Relaxed structures from a DFT study of CH3CH(CH3)OH adsorbed on Ni(111)

They can include metastable forms and reference structures, such as a clean host or a free molecule. Learned potentials proposed many of the starting structures, and made any amorphous part.

A slab (C3H8Ni64O, net moment 39.6 μB), relaxed in rev-vdW-DF2 with the first 32 atoms held:
76
Lattice="9.8909 0 0 -4.9455 8.5658 0 0 0 25" pbc="T T F"
Ni 0 0 6
Ni 2.473 0 6
Ni 4.946 0 6
Ni 7.418 0 6
Ni -1.236 2.141 6
Ni 1.236 2.141 6
Ni 3.709 2.141 6
Ni 6.182 2.141 6
Ni -2.473 4.283 6
Ni 0 4.283 6
Ni 2.473 4.283 6
Ni 4.946 4.283 6
Ni -3.709 6.424 6
Ni -1.236 6.424 6
Ni 1.236 6.424 6
Ni 3.709 6.424 6
Ni 0 1.428 8.019
Ni 2.473 1.428 8.019
Ni 4.946 1.428 8.019
Ni 7.418 1.428 8.019
Ni -1.236 3.569 8.019
Ni 1.236 3.569 8.019
Ni 3.709 3.569 8.019
Ni 6.182 3.569 8.019
Ni -2.473 5.71 8.019
Ni 0 5.71 8.019
Ni 2.473 5.71 8.019
Ni 4.946 5.71 8.019
Ni -3.709 7.852 8.019
Ni -1.236 7.852 8.019
Ni 1.236 7.852 8.019
Ni 3.709 7.852 8.019
Ni 1.238 0.712 10.027
Ni 3.712 0.711 10.032
Ni 6.186 0.711 10.033
Ni 8.659 0.71 10.026
Ni 2.476 2.853 10.028
Ni 4.949 2.854 10.031
Ni 7.421 2.853 10.024
Ni 3.71 4.995 10.03
Ni 6.185 4.997 10.025
Ni -2.472 7.135 10.024
Ni 0.004 7.135 10.027
Ni 2.476 7.133 10.029
Ni 4.948 7.134 10.03
Ni 0.003 2.865 10.054
Ni -1.223 4.989 10.05
Ni 1.228 4.987 10.06
Ni 4.949 0 12.032
Ni 1.255 2.122 12.015
Ni 3.717 2.136 12.03
Ni 6.181 2.138 12.029
Ni 8.644 2.122 12.011
Ni 2.494 4.277 12.023
Ni 4.95 4.282 12.031
Ni 7.4 4.282 12.007
Ni -3.707 6.423 12.031
Ni -1.243 6.442 12.008
Ni 1.244 6.437 12.021
Ni 3.713 6.423 12.029
Ni -4.943 8.56 12.026
Ni -2.47 8.561 12.029
Ni 2.476 8.562 12.031
Ni 0.007 4.275 12.156
H -1.135 2.511 14.323
O -0.161 4.359 14.252
H -0.877 5.027 14.304
H 1.332 2.24 14.596
C -0.573 3.171 15.02
C 0.694 2.477 15.465
H 7.5 4.093 15.759
H 0.447 1.53 15.967
H 1.268 3.115 16.154
C -1.486 3.601 16.15
H 8.082 2.72 16.724
H -0.966 4.29 16.833

A slab (C3H8Ni64O, net moment 39.6 μB), relaxed in rev-vdW-DF2 with the first 32 atoms held:
76
Lattice="9.8909 0 0 -4.9455 8.5658 0 0 0 25" pbc="T T F"
Ni 0 0 6
Ni 2.473 0 6
Ni 4.946 0 6
Ni 7.418 0 6
Ni -1.236 2.141 6
Ni 1.236 2.141 6
Ni 3.709 2.141 6
Ni 6.182 2.141 6
Ni -2.473 4.283 6
Ni 0 4.283 6
Ni 2.473 4.283 6
Ni 4.946 4.283 6
Ni -3.709 6.424 6
Ni -1.236 6.424 6
Ni 1.236 6.424 6
Ni 3.709 6.424 6
Ni 0 1.428 8.019
Ni 2.473 1.428 8.019
Ni 4.946 1.428 8.019
Ni 7.418 1.428 8.019
Ni -1.236 3.569 8.019
Ni 1.236 3.569 8.019
Ni 3.709 3.569 8.019
Ni 6.182 3.569 8.019
Ni -2.473 5.71 8.019
Ni 0 5.71 8.019
Ni 2.473 5.71 8.019
Ni 4.946 5.71 8.019
Ni -3.709 7.852 8.019
Ni -1.236 7.852 8.019
Ni 1.236 7.852 8.019
Ni 3.709 7.852 8.019
Ni 1.241 0.711 10.032
Ni 3.715 0.712 10.027
Ni 6.184 0.711 10.026
Ni 8.658 0.711 10.032
Ni 0.004 2.854 10.032
Ni 2.477 2.854 10.026
Ni 7.423 2.853 10.026
Ni -1.233 4.996 10.027
Ni 1.242 4.996 10.028
Ni -2.468 7.133 10.029
Ni 0.004 7.135 10.03
Ni 2.475 7.134 10.026
Ni 4.95 7.136 10.028
Ni 4.95 2.865 10.053
Ni 3.723 4.989 10.054
Ni 6.176 4.988 10.055
Ni 0.003 0.001 12.031
Ni -1.229 2.137 12.031
Ni 1.236 2.138 12.03
Ni 3.699 2.125 12.012
Ni 6.2 2.122 12.011
Ni -2.447 4.277 12.013
Ni 0.005 4.282 12.031
Ni 2.458 4.28 12.017
Ni -3.7 6.439 12.018
Ni -1.231 6.423 12.029
Ni 1.239 6.423 12.031
Ni 3.702 6.441 12.013
Ni -2.468 8.563 12.03
Ni 0.004 8.562 12.027
Ni 2.475 8.562 12.031
Ni 4.948 4.277 12.15
O 5.012 4.382 14.216
H 6.02 2.633 14.454
H 4.191 4.802 14.542
H 3.598 2.127 14.653
C 5.386 3.268 15.102
C 4.154 2.499 15.531
H 7.072 4.387 15.859
H 4.44 1.631 16.143
H 3.481 3.134 16.132
C 6.213 3.822 16.247
H 6.59 2.998 16.872
H 5.609 4.488 16.883

A slab (C3H8Ni64O, net moment 39.6 μB), relaxed in rev-vdW-DF2 with the first 32 atoms held:
76
Lattice="9.8909 0 0 -4.9455 8.5658 0 0 0 25" pbc="T T F"
Ni 0 0 6
Ni 2.473 0 6
Ni 4.946 0 6
Ni 7.418 0 6
Ni -1.236 2.141 6
Ni 1.236 2.141 6
Ni 3.709 2.141 6
Ni 6.182 2.141 6
Ni -2.473 4.283 6
Ni 0 4.283 6
Ni 2.473 4.283 6
Ni 4.946 4.283 6
Ni -3.709 6.424 6
Ni -1.236 6.424 6
Ni 1.236 6.424 6
Ni 3.709 6.424 6
Ni 0 1.428 8.019
Ni 2.473 1.428 8.019
Ni 4.946 1.428 8.019
Ni 7.418 1.428 8.019
Ni -1.236 3.569 8.019
Ni 1.236 3.569 8.019
Ni 3.709 3.569 8.019
Ni 6.182 3.569 8.019
Ni -2.473 5.71 8.019
Ni 0 5.71 8.019
Ni 2.473 5.71 8.019
Ni 4.946 5.71 8.019
Ni -3.709 7.852 8.019
Ni -1.236 7.852 8.019
Ni 1.236 7.852 8.019
Ni 3.709 7.852 8.019
Ni 1.239 0.713 10.028
Ni 3.715 0.713 10.027
Ni 0.004 2.85 10.029
Ni 2.477 2.853 10.03
Ni 4.946 2.852 10.022
Ni 7.423 2.853 10.025
Ni -1.232 4.994 10.031
Ni 1.242 4.995 10.028
Ni 3.711 4.996 10.028
Ni 6.185 4.994 10.031
Ni -2.469 7.137 10.03
Ni 0.004 7.136 10.026
Ni 4.949 7.136 10.027
Ni 6.197 0.705 10.053
Ni 8.647 0.704 10.058
Ni 2.477 7.149 10.056
Ni 1.242 2.14 12.029
Ni 3.713 2.14 12.031
Ni -1.228 2.155 12.018
Ni 6.174 2.161 12.004
Ni -2.469 4.283 12.031
Ni 0.003 4.279 12.029
Ni 2.476 4.277 12.027
Ni 4.949 4.278 12.028
Ni -3.699 6.419 12.026
Ni -1.237 6.42 12.026
Ni 1.229 6.408 12.016
Ni 3.726 6.406 12.018
Ni -4.92 8.561 12.016
Ni -2.467 8.564 12.03
Ni -0.014 8.564 12.014
Ni 2.48 8.553 12.168
O 7.369 0.27 14.263
H 6.581 0.848 14.333
H 3.741 6.467 14.427
H 1.189 6.365 14.482
C 3.726 7.118 15.322
H 4.592 7.792 15.273
C 1.195 7.011 15.38
H 0.268 7.605 15.377
C 2.429 7.893 15.392
H 3.825 6.471 16.206
H 1.185 6.359 16.267
H 2.429 8.529 16.297

A slab (C3H8Ni64O, net moment 39.6 μB), relaxed in rev-vdW-DF2 with the first 32 atoms held:
76
Lattice="9.8909 0 0 -4.9455 8.5658 0 0 0 25" pbc="T T F"
Ni 0 0 6
Ni 2.473 0 6
Ni 4.946 0 6
Ni 7.418 0 6
Ni -1.236 2.141 6
Ni 1.236 2.141 6
Ni 3.709 2.141 6
Ni 6.182 2.141 6
Ni -2.473 4.283 6
Ni 0 4.283 6
Ni 2.473 4.283 6
Ni 4.946 4.283 6
Ni -3.709 6.424 6
Ni -1.236 6.424 6
Ni 1.236 6.424 6
Ni 3.709 6.424 6
Ni 0 1.428 8.019
Ni 2.473 1.428 8.019
Ni 4.946 1.428 8.019
Ni 7.418 1.428 8.019
Ni -1.236 3.569 8.019
Ni 1.236 3.569 8.019
Ni 3.709 3.569 8.019
Ni 6.182 3.569 8.019
Ni -2.473 5.71 8.019
Ni 0 5.71 8.019
Ni 2.473 5.71 8.019
Ni 4.946 5.71 8.019
Ni -3.709 7.852 8.019
Ni -1.236 7.852 8.019
Ni 1.236 7.852 8.019
Ni 3.709 7.852 8.019
Ni 1.24 0.712 10.03
Ni 3.712 0.71 10.026
Ni 6.186 0.712 10.026
Ni 8.66 0.71 10.027
Ni 0.006 2.853 10.027
Ni 2.475 2.852 10.025
Ni 4.949 2.853 10.032
Ni 7.423 2.853 10.032
Ni -1.232 4.994 10.026
Ni 3.713 4.995 10.028
Ni 6.186 4.995 10.032
Ni -2.468 7.137 10.027
Ni 4.947 7.137 10.029
Ni 1.241 5.006 10.053
Ni 0.015 7.13 10.054
Ni 2.466 7.13 10.055
Ni 0.005 0 12.029
Ni 2.474 -0.001 12.028
Ni 4.94 0.019 12.012
Ni 7.428 0.018 12.013
Ni -1.231 2.14 12.032
Ni 1.24 2.138 12.031
Ni 3.711 2.139 12.03
Ni 6.185 2.144 12.031
Ni -0.006 4.267 12.016
Ni 2.488 4.262 12.012
Ni 4.951 4.279 12.032
Ni 7.418 4.278 12.03
Ni -3.706 6.423 12.029
Ni -1.253 6.418 12.013
Ni 3.731 6.419 12.02
Ni 1.236 6.423 12.15
O 1.368 6.412 14.215
H 1.35 5.487 14.531
H 0.312 8.128 14.477
H -1.289 6.238 14.641
C 0.566 7.258 15.111
C -0.7 6.535 15.525
H 2.352 8.193 15.889
H -0.463 5.63 16.111
H -1.327 7.189 16.148
C 1.444 7.702 16.266
H 1.739 6.843 16.889
H 0.898 8.416 16.901

A slab (C3H8Ni64O, net moment 39.6 μB), relaxed in rev-vdW-DF2 with the first 32 atoms held:
76
Lattice="9.8909 0 0 -4.9455 8.5658 0 0 0 25" pbc="T T F"
Ni 0 0 6
Ni 2.473 0 6
Ni 4.946 0 6
Ni 7.418 0 6
Ni -1.236 2.141 6
Ni 1.236 2.141 6
Ni 3.709 2.141 6
Ni 6.182 2.141 6
Ni -2.473 4.283 6
Ni 0 4.283 6
Ni 2.473 4.283 6
Ni 4.946 4.283 6
Ni -3.709 6.424 6
Ni -1.236 6.424 6
Ni 1.236 6.424 6
Ni 3.709 6.424 6
Ni 0 1.428 8.019
Ni 2.473 1.428 8.019
Ni 4.946 1.428 8.019
Ni 7.418 1.428 8.019
Ni -1.236 3.569 8.019
Ni 1.236 3.569 8.019
Ni 3.709 3.569 8.019
Ni 6.182 3.569 8.019
Ni -2.473 5.71 8.019
Ni 0 5.71 8.019
Ni 2.473 5.71 8.019
Ni 4.946 5.71 8.019
Ni -3.709 7.852 8.019
Ni -1.236 7.852 8.019
Ni 1.236 7.852 8.019
Ni 3.709 7.852 8.019
Ni 1.241 0.723 10.05
Ni 3.713 0.713 10.027
Ni 6.185 0.712 10.033
Ni 8.658 0.712 10.025
Ni 4.946 2.854 10.029
Ni 7.422 2.855 10.026
Ni -1.233 4.992 10.027
Ni 1.241 4.995 10.027
Ni 3.712 4.992 10.029
Ni 6.185 4.995 10.03
Ni -2.471 7.134 10.024
Ni 0.003 7.136 10.032
Ni 2.478 7.136 10.032
Ni 4.951 7.135 10.025
Ni 0.014 2.847 10.055
Ni 2.465 2.846 10.059
Ni 3.729 2.136 12.022
Ni 6.184 2.141 12.03
Ni 8.636 2.137 12.013
Ni -2.472 4.283 12.027
Ni -0.004 4.304 12.014
Ni 2.482 4.298 12.021
Ni 4.95 4.283 12.029
Ni -3.706 6.422 12.03
Ni -1.236 6.425 12.029
Ni 1.24 6.429 12.029
Ni 3.714 6.424 12.031
Ni -2.457 8.546 12.008
Ni 4.94 8.547 12.007
Ni 0.005 8.563 12.032
Ni 2.474 8.562 12.03
Ni 1.238 2.147 12.155
H 1.449 1.006 14.304
O 1.25 1.965 14.25
H -0.834 2.071 14.36
H 0.197 4.338 14.566
C 0.034 2.233 15.036
C 0.093 3.686 15.45
H -0.077 0.215 15.825
H -0.836 3.968 15.967
H 0.949 3.867 16.118
C -0.037 1.254 16.191
H 8.942 1.434 16.778
H 0.833 1.368 16.855
